Relaxed structures from a DFT study of Cp adsorbed on Si-terminated CoSi2(111) precovered with 2.0 Co(Cp) per nm²

They can include metastable forms and reference structures, such as a clean host or a free molecule. Learned potentials proposed many of the starting structures, and made any amorphous part.

A slab (C20Co51H20Si96), relaxed in rev-vdW-DF2 with the first 72 atoms held:
187
Lattice="13.1029 0 0 -6.5515 11.3475 0 0 0 27.5" pbc="T T F"
Si 4.368 0 6
Si 10.919 0 6
Si 1.092 1.891 6
Si 7.643 1.891 6
Si -2.184 3.783 6
Si 4.368 3.783 6
Si 1.092 5.674 6
Si 7.643 5.674 6
Si -2.184 7.565 6
Si 4.368 7.565 6
Si -5.46 9.456 6
Si 1.092 9.456 6
Co 2.184 0 6.772
Co 8.735 0 6.772
Co -1.092 1.891 6.772
Co 5.46 1.891 6.772
Co 2.184 3.783 6.772
Co 8.735 3.783 6.772
Co -1.092 5.674 6.772
Co 5.459 5.674 6.772
Co -4.368 7.565 6.772
Co 2.184 7.565 6.772
Co -1.092 9.456 6.772
Co 5.459 9.456 6.772
Si 0 0 7.544
Si 6.551 0 7.544
Si 3.276 1.891 7.544
Si 9.827 1.891 7.544
Si 0 3.783 7.544
Si 6.551 3.783 7.544
Si -3.276 5.674 7.544
Si 3.276 5.674 7.544
Si 0 7.565 7.544
Si 6.551 7.565 7.544
Si -3.276 9.456 7.544
Si 3.276 9.456 7.544
Si 2.184 0 9.088
Si 8.735 0 9.088
Si -1.092 1.891 9.088
Si 5.46 1.891 9.088
Si 2.184 3.783 9.088
Si 8.735 3.783 9.088
Si -1.092 5.674 9.088
Si 5.459 5.674 9.088
Si -4.368 7.565 9.088
Si 2.184 7.565 9.088
Si -1.092 9.456 9.088
Si 5.459 9.456 9.088
Co 0 0 9.861
Co 6.551 0 9.861
Co 3.276 1.891 9.861
Co 9.827 1.891 9.861
Co 0 3.783 9.861
Co 6.551 3.783 9.861
Co -3.276 5.674 9.861
Co 3.276 5.674 9.861
Co 0 7.565 9.861
Co 6.551 7.565 9.861
Co -3.276 9.456 9.861
Co 3.276 9.456 9.861
Si 4.368 0 10.633
Si 10.919 0 10.633
Si 1.092 1.891 10.633
Si 7.643 1.891 10.633
Si -2.184 3.783 10.633
Si 4.368 3.783 10.633
Si 1.092 5.674 10.633
Si 7.643 5.674 10.633
Si -2.184 7.565 10.633
Si 4.368 7.565 10.633
Si -5.46 9.456 10.633
Si 1.092 9.456 10.633
Si -0.004 0.015 12.182
Si 6.549 0.005 12.18
Si 3.285 1.884 12.178
Si 9.821 1.897 12.18
Si -0.012 3.785 12.188
Si 6.568 3.784 12.182
Si 3.285 5.682 12.177
Si 9.822 5.67 12.179
Si -0.003 7.554 12.183
Si 6.548 7.561 12.18
Si -3.269 9.462 12.177
Si 3.281 9.453 12.179
Co 1.105 1.897 12.945
Co 4.376 3.784 12.908
Co 1.104 5.672 12.944
Co -2.183 7.569 12.949
Co -5.461 9.463 12.905
Co 1.09 9.453 12.904
Co 4.368 11.345 12.948
Co 4.372 0 12.965
Co 7.639 1.888 12.969
Co 10.905 3.783 12.978
Co 7.64 5.681 12.969
Co 4.373 7.568 12.964
Si 2.185 0.005 13.715
Si -1.094 1.896 13.698
Si 5.464 1.892 13.727
Si 2.188 3.785 13.702
Si 8.728 3.783 13.732
Si -1.094 5.671 13.7
Si 5.464 5.677 13.726
Si -4.364 7.57 13.695
Si 2.185 7.564 13.713
Si -1.089 9.456 13.719
Si 5.462 9.461 13.718
Si 2.186 11.346 13.695
Si 4.35 3.779 15.144
Si 1.089 9.446 15.148
Si -5.463 9.464 15.148
Si 1.094 1.893 15.246
Si 1.094 5.668 15.245
Si 7.667 1.87 15.282
Si 10.857 3.78 15.322
Si 7.668 5.688 15.282
Si -2.187 7.571 15.254
Si 4.365 7.569 15.26
Si -2.185 11.338 15.261
Si 4.364 11.338 15.254
Co -1.091 1.891 15.987
Co 2.241 3.78 16.036
Co -1.094 5.67 15.99
Co -4.393 7.631 16.005
Co 2.159 11.276 16.005
Co 5.412 1.929 16.068
Co 8.667 3.777 16.099
Co 5.411 5.63 16.063
Co 2.154 7.62 16.05
Co 5.527 9.447 16.061
Co -1.023 9.46 16.064
Co -4.396 11.288 16.05
Si 3.232 1.843 16.646
Si 0.002 3.782 16.644
Si 6.516 3.781 16.586
Si 3.232 5.722 16.643
Si 6.541 7.519 16.648
Si -3.22 9.448 16.637
Si 3.33 9.461 16.636
Si -0.024 0.044 16.65
Si 6.543 0.042 16.653
Si -0.025 7.517 16.652
Si 9.847 1.833 16.764
Si -3.259 5.727 16.766
Co 4.335 3.786 17.795
Co 1.093 9.447 17.777
Co -5.46 9.458 17.774
C 8.608 3.767 18.189
C 9.452 2.531 18.565
C 9.439 5.012 18.563
H 7.652 3.759 18.735
H 8.904 1.767 19.142
H 8.883 5.773 19.135
C 10.638 3.103 19.253
C -2.473 4.454 19.253
C 3.025 3.837 19.427
H 1.941 3.875 19.352
H 3.114 8.281 19.44
H -3.436 10.615 19.44
H 6.717 0.17 19.547
H 0.65 0.396 19.467
H 3.449 1.631 19.492
C 3.824 2.652 19.477
C 5.196 3.045 19.545
C 5.247 4.475 19.541
C 3.906 4.963 19.47
H 3.605 6.008 19.478
H 0.645 7.162 19.47
H 6.706 7.389 19.543
H -3.74 7.929 19.479
C 0.866 8.227 19.466
C 7.158 8.377 19.495
C -4.544 8.661 19.478
C 2.168 8.817 19.456
H -1.174 9.165 19.483
C -0.094 9.286 19.489
C 6.454 9.623 19.485
H 5.375 9.747 19.478
C -4.384 10.082 19.454
C 2.014 10.239 19.479
C 0.614 10.529 19.498
C -5.684 10.677 19.463
H 2.821 10.968 19.48
H 6.052 2.377 19.599
H 11.451 2.486 19.642
H -1.667 5.081 19.642
H 6.146 5.084 19.597

A slab (C20Co51H20Si96), relaxed in rev-vdW-DF2 with the first 72 atoms held:
187
Lattice="13.1029 0 0 -6.5515 11.3475 0 0 0 27.5" pbc="T T F"
Si 4.368 0 6
Si 10.919 0 6
Si 1.092 1.891 6
Si 7.643 1.891 6
Si -2.184 3.783 6
Si 4.368 3.783 6
Si 1.092 5.674 6
Si 7.643 5.674 6
Si -2.184 7.565 6
Si 4.368 7.565 6
Si -5.46 9.456 6
Si 1.092 9.456 6
Co 2.184 0 6.772
Co 8.735 0 6.772
Co -1.092 1.891 6.772
Co 5.46 1.891 6.772
Co 2.184 3.783 6.772
Co 8.735 3.783 6.772
Co -1.092 5.674 6.772
Co 5.459 5.674 6.772
Co -4.368 7.565 6.772
Co 2.184 7.565 6.772
Co -1.092 9.456 6.772
Co 5.459 9.456 6.772
Si 0 0 7.544
Si 6.551 0 7.544
Si 3.276 1.891 7.544
Si 9.827 1.891 7.544
Si 0 3.783 7.544
Si 6.551 3.783 7.544
Si -3.276 5.674 7.544
Si 3.276 5.674 7.544
Si 0 7.565 7.544
Si 6.551 7.565 7.544
Si -3.276 9.456 7.544
Si 3.276 9.456 7.544
Si 2.184 0 9.088
Si 8.735 0 9.088
Si -1.092 1.891 9.088
Si 5.46 1.891 9.088
Si 2.184 3.783 9.088
Si 8.735 3.783 9.088
Si -1.092 5.674 9.088
Si 5.459 5.674 9.088
Si -4.368 7.565 9.088
Si 2.184 7.565 9.088
Si -1.092 9.456 9.088
Si 5.459 9.456 9.088
Co 0 0 9.861
Co 6.551 0 9.861
Co 3.276 1.891 9.861
Co 9.827 1.891 9.861
Co 0 3.783 9.861
Co 6.551 3.783 9.861
Co -3.276 5.674 9.861
Co 3.276 5.674 9.861
Co 0 7.565 9.861
Co 6.551 7.565 9.861
Co -3.276 9.456 9.861
Co 3.276 9.456 9.861
Si 4.368 0 10.633
Si 10.919 0 10.633
Si 1.092 1.891 10.633
Si 7.643 1.891 10.633
Si -2.184 3.783 10.633
Si 4.368 3.783 10.633
Si 1.092 5.674 10.633
Si 7.643 5.674 10.633
Si -2.184 7.565 10.633
Si 4.368 7.565 10.633
Si -5.46 9.456 10.633
Si 1.092 9.456 10.633
Si 0.008 -0.001 12.177
Si 6.551 0.007 12.178
Si 3.28 1.895 12.176
Si 9.806 1.9 12.184
Si -0.007 3.782 12.174
Si 6.543 3.769 12.18
Si -3.267 5.675 12.177
Si 3.297 5.652 12.183
Si -0.004 7.576 12.179
Si 6.544 7.562 12.174
Si 3.283 9.446 12.175
Si -3.261 9.484 12.188
Co 10.918 0.004 12.903
Co 1.087 1.898 12.945
Co 1.096 5.675 12.895
Co 7.642 5.669 12.898
Co -2.182 7.573 12.947
Co 7.64 9.449 12.937
Co 1.103 9.456 12.937
Co 4.387 0.035 13.001
Co 7.617 1.894 12.999
Co -2.182 3.784 12.956
Co 4.386 3.757 13.01
Co 4.37 7.558 12.958
Si 2.184 0.002 13.685
Si 8.738 -0.001 13.696
Si 12.005 1.891 13.711
Si 2.184 3.783 13.69
Si 8.739 3.787 13.708
Si -1.087 5.682 13.709
Si 5.462 5.668 13.72
Si -4.364 7.569 13.683
Si 2.187 7.557 13.706
Si -1.086 9.469 13.711
Si 5.46 9.457 13.71
Si 5.459 1.892 13.83
Si 1.091 5.668 15.138
Si 7.654 5.69 15.13
Si 4.365 11.34 15.144
Si 1.059 1.886 15.237
Si -2.167 3.78 15.248
Si -2.182 7.568 15.243
Si 1.112 9.425 15.219
Si 7.629 9.434 15.234
Si 4.367 0.04 15.332
Si 7.635 1.885 15.3
Si 4.357 3.74 15.328
Si 4.362 7.564 15.251
Co 2.14 3.818 15.991
Co 8.741 3.843 16.041
Co 2.154 7.496 16.048
Co 8.708 7.51 16.009
Co -1.084 9.469 16.02
Co -4.387 11.32 15.968
Co 2.235 11.337 16.019
Co 11.963 1.83 16.058
Co -1.02 5.67 16.051
Co 5.515 5.691 16.053
Co 5.41 9.505 16.055
Co 5.471 1.913 16.386
Si 9.794 1.927 16.639
Si -0.019 3.73 16.638
Si 6.609 3.851 16.579
Si -3.203 5.69 16.62
Si 3.313 5.657 16.627
Si 6.531 7.622 16.641
Si -3.286 9.44 16.644
Si 3.23 9.402 16.635
Si -6.514 11.339 16.646
Si 0.062 11.285 16.647
Si -0.021 7.606 16.651
Si 3.121 1.884 16.762
Co 10.892 0.007 17.77
Co 1.092 5.699 17.777
Co 7.682 5.703 17.784
C 4.882 2.374 18.339
C 5.83 1.29 18.537
H 5.107 3.418 18.571
C 3.514 1.854 18.694
H 6.88 1.484 18.778
C 5.079 0.186 19.148
C 3.759 0.507 19.226
H 2.835 2.511 19.246
H -3.424 7.065 19.326
C 8.78 6.457 19.397
C 7.439 6.954 19.44
H 2.626 7.431 19.438
H 7.152 8.003 19.428
H -1.038 10.568 19.406
C 10.013 0.848 19.472
C 11.425 1.08 19.478
H 9.24 1.613 19.5
H 11.91 2.053 19.468
H 0.822 3.439 19.534
H 9.573 4.352 19.459
C 0.943 4.519 19.498
H 3.176 4.779 19.532
C 8.723 5.03 19.473
C 2.186 5.226 19.494
H -1.177 5.264 19.454
C -0.113 5.483 19.473
C 6.556 5.834 19.541
C 1.895 6.627 19.465
C 0.474 6.786 19.461
H -0.065 7.731 19.471
H 4.705 9.07 19.451
C 4.526 10.143 19.465
H 2.278 10.286 19.456
C 3.246 10.783 19.462
H 6.608 10.996 19.505
C 5.532 11.159 19.478
C 7.35 4.645 19.562
H 5.47 5.883 19.583
H -3.585 11.184 19.559
H 6.982 3.628 19.676

A slab (C20Co51H20Si96), relaxed in rev-vdW-DF2 with the first 72 atoms held:
187
Lattice="13.1029 0 0 -6.5515 11.3475 0 0 0 27.5" pbc="T T F"
Si 4.368 0 6
Si 10.919 0 6
Si 1.092 1.891 6
Si 7.643 1.891 6
Si -2.184 3.783 6
Si 4.368 3.783 6
Si 1.092 5.674 6
Si 7.643 5.674 6
Si -2.184 7.565 6
Si 4.368 7.565 6
Si -5.46 9.456 6
Si 1.092 9.456 6
Co 2.184 0 6.772
Co 8.735 0 6.772
Co -1.092 1.891 6.772
Co 5.46 1.891 6.772
Co 2.184 3.783 6.772
Co 8.735 3.783 6.772
Co -1.092 5.674 6.772
Co 5.459 5.674 6.772
Co -4.368 7.565 6.772
Co 2.184 7.565 6.772
Co -1.092 9.456 6.772
Co 5.459 9.456 6.772
Si 0 0 7.544
Si 6.551 0 7.544
Si 3.276 1.891 7.544
Si 9.827 1.891 7.544
Si 0 3.783 7.544
Si 6.551 3.783 7.544
Si -3.276 5.674 7.544
Si 3.276 5.674 7.544
Si 0 7.565 7.544
Si 6.551 7.565 7.544
Si -3.276 9.456 7.544
Si 3.276 9.456 7.544
Si 2.184 0 9.088
Si 8.735 0 9.088
Si -1.092 1.891 9.088
Si 5.46 1.891 9.088
Si 2.184 3.783 9.088
Si 8.735 3.783 9.088
Si -1.092 5.674 9.088
Si 5.459 5.674 9.088
Si -4.368 7.565 9.088
Si 2.184 7.565 9.088
Si -1.092 9.456 9.088
Si 5.459 9.456 9.088
Co 0 0 9.861
Co 6.551 0 9.861
Co 3.276 1.891 9.861
Co 9.827 1.891 9.861
Co 0 3.783 9.861
Co 6.551 3.783 9.861
Co -3.276 5.674 9.861
Co 3.276 5.674 9.861
Co 0 7.565 9.861
Co 6.551 7.565 9.861
Co -3.276 9.456 9.861
Co 3.276 9.456 9.861
Si 4.368 0 10.633
Si 10.919 0 10.633
Si 1.092 1.891 10.633
Si 7.643 1.891 10.633
Si -2.184 3.783 10.633
Si 4.368 3.783 10.633
Si 1.092 5.674 10.633
Si 7.643 5.674 10.633
Si -2.184 7.565 10.633
Si 4.368 7.565 10.633
Si -5.46 9.456 10.633
Si 1.092 9.456 10.633
Si 6.542 0.008 12.183
Si 13.099 0.004 12.181
Si 3.27 1.887 12.179
Si 9.842 1.884 12.178
Si 0.016 3.782 12.184
Si 6.551 3.777 12.183
Si -3.27 5.679 12.179
Si 3.271 5.673 12.184
Si -0.01 7.572 12.178
Si 6.543 7.557 12.185
Si -3.273 9.455 12.181
Si 3.279 9.464 12.181
Co 7.664 1.888 12.938
Co -2.173 3.781 12.911
Co 4.363 3.779 12.945
Co 1.084 5.691 12.945
Co 7.646 5.671 12.944
Co 1.088 9.461 12.915
Co 7.639 9.456 12.905
Co 10.924 0.003 12.968
Co 1.087 1.884 12.967
Co -2.181 7.568 12.963
Co 4.36 7.568 12.954
Co -2.191 11.342 12.966
Si 8.739 0.001 13.723
Si -1.084 1.89 13.742
Si 5.463 1.891 13.688
Si 2.181 3.784 13.699
Si 8.744 3.783 13.695
Si -1.088 5.677 13.725
Si 5.455 5.668 13.712
Si 2.179 7.571 13.713
Si 8.734 7.565 13.706
Si -1.097 9.463 13.735
Si 5.458 9.454 13.72
Si -4.371 11.346 13.716
Si 7.659 1.89 15.237
Si -2.169 3.775 15.157
Si 7.645 5.659 15.24
Si 1.082 9.458 15.161
Si 7.64 9.456 15.154
Si 4.34 0.015 15.293
Si 1.106 1.878 15.296
Si 4.359 3.771 15.272
Si 1.091 5.684 15.25
Si -2.185 7.568 15.261
Si 4.346 7.557 15.256
Si 4.374 11.345 15.269
Co 5.478 1.897 15.968
Co 2.181 3.797 15.984
Co 8.802 3.776 16.013
Co 5.453 5.664 16.026
Co -4.395 7.612 16.029
Co 2.144 7.618 16.044
Co -4.411 11.284 16.033
Co 11.973 1.939 16.09
Co -1.129 5.617 16.061
Co -1.038 9.449 16.075
Co 5.517 9.455 16.055
Co 2.159 11.284 16.058
Si 6.576 3.781 16.641
Si 9.788 5.715 16.62
Si 6.528 7.516 16.614
Si 3.328 9.445 16.647
Si 6.53 0.043 16.651
Si 13.084 0.03 16.689
Si 9.787 1.844 16.657
Si 0.048 3.783 16.675
Si 3.265 5.674 16.696
Si -0.027 7.51 16.662
Si -3.243 9.457 16.664
Si 3.283 1.918 16.802
Co 10.849 3.8 17.772
Co 7.604 9.336 17.802
Co 1.087 9.446 17.778
C 3.431 1.849 18.795
H 3.882 0.846 18.884
H 5.302 3.099 19.086
H 1.236 1.432 19.192
C 4.247 2.965 19.314
H 7.399 6.861 19.263
H 5.314 8.576 19.345
C 2.097 2.065 19.396
C 9.585 4.032 19.424
H 8.511 4.193 19.371
C -2.509 5.046 19.429
H -2.683 6.119 19.414
C 7.469 7.942 19.363
C 6.363 8.851 19.421
H 7.388 0.394 19.489
H 9.747 1.793 19.527
C 10.24 2.762 19.483
C -1.453 2.992 19.524
C -1.233 4.404 19.485
H -0.264 4.897 19.5
H -0.046 7.449 19.523
H 2.639 7.739 19.462
H -3.42 8.313 19.489
C 0.492 8.394 19.485
C 1.913 8.549 19.477
C -4.433 8.707 19.487
C -0.096 9.698 19.484
H -1.16 9.922 19.481
C 2.203 9.95 19.471
H 3.195 10.398 19.477
C 0.961 10.661 19.476
H -0.68 2.232 19.567
C -4.795 10.081 19.634
C 6.883 10.17 19.585
H 6.291 11.076 19.693
H -4.112 10.911 19.779
C 2.12 3.224 20.117
C 3.455 3.784 20.066
H 1.278 3.67 20.645
H 3.768 4.708 20.551

A slab (C20Co51H20Si96), relaxed in rev-vdW-DF2 with the first 72 atoms held:
187
Lattice="13.1029 0 0 -6.5515 11.3475 0 0 0 27.5" pbc="T T F"
Si 4.368 0 6
Si 10.919 0 6
Si 1.092 1.891 6
Si 7.643 1.891 6
Si -2.184 3.783 6
Si 4.368 3.783 6
Si 1.092 5.674 6
Si 7.643 5.674 6
Si -2.184 7.565 6
Si 4.368 7.565 6
Si -5.46 9.456 6
Si 1.092 9.456 6
Co 2.184 0 6.772
Co 8.735 0 6.772
Co -1.092 1.891 6.772
Co 5.46 1.891 6.772
Co 2.184 3.783 6.772
Co 8.735 3.783 6.772
Co -1.092 5.674 6.772
Co 5.459 5.674 6.772
Co -4.368 7.565 6.772
Co 2.184 7.565 6.772
Co -1.092 9.456 6.772
Co 5.459 9.456 6.772
Si 0 0 7.544
Si 6.551 0 7.544
Si 3.276 1.891 7.544
Si 9.827 1.891 7.544
Si 0 3.783 7.544
Si 6.551 3.783 7.544
Si -3.276 5.674 7.544
Si 3.276 5.674 7.544
Si 0 7.565 7.544
Si 6.551 7.565 7.544
Si -3.276 9.456 7.544
Si 3.276 9.456 7.544
Si 2.184 0 9.088
Si 8.735 0 9.088
Si -1.092 1.891 9.088
Si 5.46 1.891 9.088
Si 2.184 3.783 9.088
Si 8.735 3.783 9.088
Si -1.092 5.674 9.088
Si 5.459 5.674 9.088
Si -4.368 7.565 9.088
Si 2.184 7.565 9.088
Si -1.092 9.456 9.088
Si 5.459 9.456 9.088
Co 0 0 9.861
Co 6.551 0 9.861
Co 3.276 1.891 9.861
Co 9.827 1.891 9.861
Co 0 3.783 9.861
Co 6.551 3.783 9.861
Co -3.276 5.674 9.861
Co 3.276 5.674 9.861
Co 0 7.565 9.861
Co 6.551 7.565 9.861
Co -3.276 9.456 9.861
Co 3.276 9.456 9.861
Si 4.368 0 10.633
Si 10.919 0 10.633
Si 1.092 1.891 10.633
Si 7.643 1.891 10.633
Si -2.184 3.783 10.633
Si 4.368 3.783 10.633
Si 1.092 5.674 10.633
Si 7.643 5.674 10.633
Si -2.184 7.565 10.633
Si 4.368 7.565 10.633
Si -5.46 9.456 10.633
Si 1.092 9.456 10.633
Si 0.009 0.015 12.177
Si 3.272 1.893 12.167
Si 9.841 1.89 12.177
Si 0.003 3.78 12.167
Si 6.526 3.794 12.181
Si 3.272 5.667 12.172
Si 9.818 5.67 12.176
Si 0.021 7.549 12.18
Si 6.562 7.577 12.177
Si -3.284 9.469 12.178
Si 3.281 9.471 12.177
Si 0 11.339 12.175
Co 7.644 1.895 12.894
Co -2.182 7.568 12.895
Co 4.369 7.566 12.904
Co 4.37 0.003 12.957
Co 10.933 0.009 12.972
Co 1.1 1.904 12.981
Co -2.184 3.786 12.955
Co 4.339 3.79 12.996
Co 1.112 5.652 12.993
Co 7.636 5.678 12.958
Co -5.459 9.473 12.973
Co 1.097 9.453 12.956
Si 2.189 0.004 13.735
Si 8.74 0.007 13.699
Si -1.091 1.898 13.733
Si 5.463 1.896 13.687
Si 8.721 3.784 13.697
Si -1.091 5.68 13.684
Si 5.458 5.688 13.716
Si -4.365 7.573 13.701
Si 2.196 7.571 13.709
Si -1.085 9.445 13.698
Si 5.464 9.464 13.705
Si 2.18 3.776 13.782
Si 7.631 1.89 15.131
Si -2.182 7.555 15.132
Si 4.373 7.573 15.143
Si 1.083 1.875 15.233
Si 10.86 3.793 15.227
Si 1.092 9.45 15.249
Si -2.145 11.302 15.229
Si 10.932 0.02 15.276
Si 4.363 3.82 15.275
Si 1.126 5.688 15.272
Si 7.632 5.673 15.253
Si -5.449 9.476 15.278
Co 8.692 0.046 16.029
Co 5.507 1.893 16.017
Co 8.679 3.729 16.044
Co -1.115 5.715 16.011
Co -4.309 7.551 16.033
Co -1.112 9.381 16.048
Co 5.43 9.407 16.033
Co 2.217 0.033 16.117
Co -1.08 1.936 16.117
Co 5.428 5.736 16.068
Co 2.249 7.571 16.052
Co 2.162 3.746 16.372
Si -0.087 3.844 16.55
Si 3.372 1.847 16.553
Si 9.828 1.889 16.594
Si 9.8 5.621 16.628
Si 0.057 7.552 16.645
Si 6.605 7.574 16.641
Si -3.279 9.454 16.6
Si 3.251 9.51 16.624
Si -0.031 11.299 16.631
Si 6.513 3.826 16.651
Si 3.279 5.688 16.678
Si 6.509 11.272 16.718
Co 7.647 1.89 17.77
Co -2.177 7.558 17.769
Co 4.361 7.582 17.794
C 2.058 1.054 18.077
C -0.118 2.305 18.074
C 2.353 2.594 18.152
C 1.065 3.334 18.15
C 0.523 0.903 18.282
H 2.648 0.502 18.819
H -0.891 2.539 18.817
H 3.088 2.921 18.9
H 0.976 4.133 18.899
H 0.299 0.513 19.295
H 9.668 0.701 19.426
C 8.731 1.254 19.445
H 9.406 3.399 19.44
H 5.199 9.768 19.433
C 7.42 0.684 19.465
H 5.389 1.649 19.5
C 6.471 1.755 19.493
C 8.593 2.678 19.459
C 7.197 2.987 19.492
H 6.77 3.986 19.535
H -1.432 5.394 19.478
H 4.929 5.396 19.538
H 9.073 6.164 19.463
C -1.795 6.419 19.481
H 2.413 6.386 19.524
C 4.661 6.45 19.524
C -3.167 6.825 19.461
C 3.329 6.972 19.505
H 6.656 7.487 19.534
C -0.984 7.597 19.488
H 0.103 7.627 19.528
C 5.57 7.552 19.503
C -3.204 8.255 19.454
C 3.415 8.399 19.472
C -1.855 8.731 19.468
C 4.8 8.757 19.469
H -4.1 8.872 19.45
H 2.575 9.09 19.465
H -1.549 9.774 19.451
H 0.637 10.969 19.476
